Relaxed structures: Im-3m W(111) on Fm-3m CoSi2(111)

3 cells of W(111) on 4 of CoSi2(111), with [11-2] along [10-1]; the film is strained by −3.0% and −3.0% in the plane and +2.8% along its normal. The learned potential PET-MAD placed the film on the substrate, for up to three pairs of terminations. DFT then relaxed up to 6 Å on each side of the interface, with the rest of the substrate held and the rest of the film rigid, and the same atoms of each slab alone.

The interface (Co16Si32W39), relaxed in r2SCAN+rVV10:
87
Lattice="7.5065 0 0 -3.7533 6.5009 0 0 0 36" pbc="T T F"
Si -0.005 2.168 6.512
Si 3.748 2.168 6.512
Si -1.882 5.418 6.512
Si 1.871 5.418 6.512
Co 1.873 3.248 7.129
Co 5.626 3.248 7.129
Co -0.004 6.499 7.129
Co 3.749 6.499 7.129
Si 1.873 1.083 7.906
Si 5.626 1.083 7.906
Si -0.004 4.333 7.906
Si 3.749 4.333 7.906
Si 3.75 0.002 9.429
Si 7.504 0.002 9.429
Si 1.874 3.252 9.429
Si 5.627 3.252 9.429
Co 1.87 1.084 10.202
Co 5.623 1.084 10.202
Co -0.007 4.334 10.202
Co 3.747 4.334 10.202
Si -0.003 2.168 10.969
Si 3.75 2.168 10.969
Si -1.88 5.418 10.969
Si 1.873 5.418 10.969
Si 1.889 1.075 12.5
Si 5.634 1.084 12.499
Si 0.005 4.327 12.502
Si 3.752 4.322 12.501
Co 0.012 2.173 13.263
Co 3.756 2.162 13.294
Co -1.868 5.399 13.262
Co 1.866 5.413 13.262
Si 3.755 6.496 13.96
Si 3.749 0.003 14.054
Si 1.888 3.248 14.053
Si 5.628 3.237 14.054
Si 0.007 2.1 15.512
Si -1.935 5.437 15.512
Si 1.926 5.45 15.511
Si 3.753 2.162 15.551
Co 3.752 6.496 16.285
Co 3.722 0.018 16.418
Co 5.624 3.206 16.418
Co 1.913 3.26 16.415
Si -0.001 4.328 16.431
Si 5.661 1.018 17.116
Si 1.81 1.08 17.112
Si 3.786 4.387 17.113
W 3.752 2.163 18.345
W 3.753 6.498 18.688
W 0.001 4.331 18.77
W 2.525 0.021 19.431
W 6.22 2.171 19.431
W 2.511 4.296 19.431
W 5.014 0.005 20.371
W 1.252 2.152 20.372
W 4.994 4.336 20.37
W 3.753 2.163 21.287
W 3.754 6.497 21.341
W 0 4.331 21.354
W 2.507 0.001 22.266
W 6.253 2.167 22.266
W 2.503 4.327 22.266
W 5.003 0.003 23.192
W 1.257 2.165 23.192
W 5.003 4.328 23.192
W 3.754 2.165 24.15
W 0.001 4.332 24.15
W -3.752 6.499 24.15
W -1.25 2.165 25.089
W 2.503 4.332 25.089
W -1.25 6.499 25.089
W 1.253 2.165 26.029
W -2.501 4.332 26.029
W 1.253 6.499 26.029
W 3.755 2.165 26.972
W 0.002 4.332 26.972
W -3.752 6.499 26.972
W -1.249 2.164 27.932
W 2.505 4.331 27.932
W -1.249 6.498 27.932
W 1.255 2.165 28.782
W -2.498 4.332 28.782
W 1.255 6.499 28.782
W 3.754 2.166 29.55
W 0.001 4.333 29.55
W -3.752 6.5 29.55

The strained slab of Im-3m W(111) alone (W39), relaxed in r2SCAN+rVV10:
39
Lattice="7.5065 0 0 -3.7533 6.5009 0 0 0 24" pbc="T T F"
W 3.748 2.159 6.592
W -0.006 4.326 6.592
W 3.748 6.493 6.592
W 6.251 2.162 7.37
W 2.498 4.329 7.37
W -1.255 6.496 7.37
W 1.248 2.163 8.161
W 5.001 4.33 8.161
W 1.248 6.497 8.161
W 3.75 2.163 9.17
W -0.003 4.33 9.17
W 3.75 6.497 9.17
W 6.252 2.163 10.092
W 2.499 4.33 10.092
W -1.254 6.497 10.092
W 1.249 2.166 11.047
W 5.002 4.333 11.047
W 1.249 6.499 11.047
W 3.751 2.165 11.999
W -0.002 4.332 11.999
W 3.751 6.499 11.999
W 6.253 2.165 12.937
W 2.5 4.332 12.937
W -1.253 6.499 12.937
W 1.249 2.165 13.877
W 5.003 4.332 13.877
W 1.249 6.499 13.877
W 3.752 2.165 14.82
W -0.001 4.332 14.82
W 3.752 6.499 14.82
W 6.255 2.164 15.781
W 2.501 4.331 15.781
W -1.252 6.498 15.781
W 1.252 2.165 16.63
W -2.502 4.332 16.63
W 1.252 6.499 16.63
W 3.751 2.166 17.398
W -0.002 4.333 17.398
W 3.751 6.5 17.398
